Relaxed crystal structures

Hf5ZrC4N2 (C2/m), relaxed in r2SCAN:
{"group": "C2/m", "cell": {"a": 14.221, "b": 3.264, "c": 6.536, "beta": 103.25}, "sites": [["Hf", "2a", 0, 0, 0], ["Hf", "4i", 0.3339, 0, 0.1705], ["Hf", "4i", 0.3336, 0, 0.6637], ["Zr", "2c", 0, 0, 0.5], ["C", "4i", 0.1687, 0, 0.5863], ["C", "4i", 0.4994, 0, 0.2437], ["N", "4i", 0.1673, 0, 0.0815]]}

HfAl (Fm-3m), relaxed in r2SCAN:
{"group": "Fm-3m", "cell": {"a": 5.507}, "sites": [["Hf", "4a", 0, 0, 0], ["Al", "4b", 0.5, 0.5, 0.5]]}

HfGa (Fm-3m), relaxed in r2SCAN:
{"group": "Fm-3m", "cell": {"a": 5.426}, "sites": [["Hf", "4a", 0, 0, 0], ["Ga", "4b", 0.5, 0.5, 0.5]]}

Hf20Zr4C16Br (P1), no spin, relaxed in r2SCAN:
{"group": "P1", "cell": {"a": 9.472, "b": 9.429, "c": 8.703, "alpha": 122.8, "beta": 74.68, "gamma": 89.66}, "sites": [["Hf", "1a", 0, 0.012, 0], ["Hf", "1a", 0.286, 0.7273, -0.0155], ["Hf", "1a", 0.5085, 0.4754, -0.0156], ["Hf", "1a", 0.7517, 0.228, -0.0218], ["Zr", "1a", 0.2597, 0.2305, -0.0153], ["Zr", "1a", 0.5063, -0.0151, -0.0116], ["Zr", "1a", 0.7392, 0.7284, -0.0135], ["Zr", "1a", 0.0038, 0.4606, -0.0121], ["Hf", "1a", 0.8504, 0.3228, 0.6498], ["Hf", "1a", 0.1015, 0.0695, 0.6517], ["Hf", "1a", 0.3462, 0.8222, 0.6577], ["Hf", "1a", 0.5978, 0.574, 0.6537], ["Hf", "1a", 0.1618, 0.6395, 0.3158], ["Hf", "1a", 0.4161, 0.3858, 0.3148], ["Hf", "1a", 0.6752, 0.1377, 0.3147], ["Hf", "1a", 0.8979, 0.9222, 0.3657], ["Hf", "1a", 0.0859, 0.5422, 0.6283], ["Hf", "1a", 0.3292, 0.3075, 0.6543], ["Hf", "1a", 0.575, 0.0566, 0.6594], ["Hf", "1a", 0.8294, 0.8052, 0.6556], ["Hf", "1a", 0.9309, 0.3986, 0.3185], ["Hf", "1a", 0.1751, 0.1512, 0.3122], ["Hf", "1a", 0.4345, 0.9084, 0.3196], ["Hf", "1a", 0.6846, 0.6551, 0.318], ["C", "1a", 0.174, 0.3978, 0.3178], ["C", "1a", 0.4261, 0.1544, 0.327], ["C", "1a", 0.6716, 0.9038, 0.3284], ["C", "1a", 0.9212, 0.6535, 0.3264], ["C", "1a", 0.8396, 0.5613, 0.6495], ["C", "1a", 0.0905, 0.3106, 0.648], ["C", "1a", 0.3396, 0.0585, 0.6454], ["C", "1a", 0.5878, 0.808, 0.6473], ["C", "1a", 0.7532, 0.4757, 0.9852], ["C", "1a", 1.0033, 0.2261, 0.9779], ["C", "1a", 0.2536, 0.972, 0.9799], ["C", "1a", 0.5101, 0.7247, 0.9835], ["C", "1a", 0.2566, 0.4885, -0.0087], ["C", "1a", 0.507, 0.2357, -0.0092], ["C", "1a", 0.7604, -0.0149, -0.0118], ["C", "1a", 0.9202, 0.1505, 0.3213], ["Br", "1a", 0.0118, 0.7398, -0.0028]]}
